Relaxed crystal structures

YCuTe2 (I-42d), relaxed in r2SCAN+rVV10:
{"group": "I-42d", "cell": {"a": 6.413, "c": 12.692}, "sites": [["Cu", "4a", 0, 0, 0], ["Y", "4b", 0, 0, 0.5], ["Te", "8d", 0.2047, 0.25, 0.125]]}
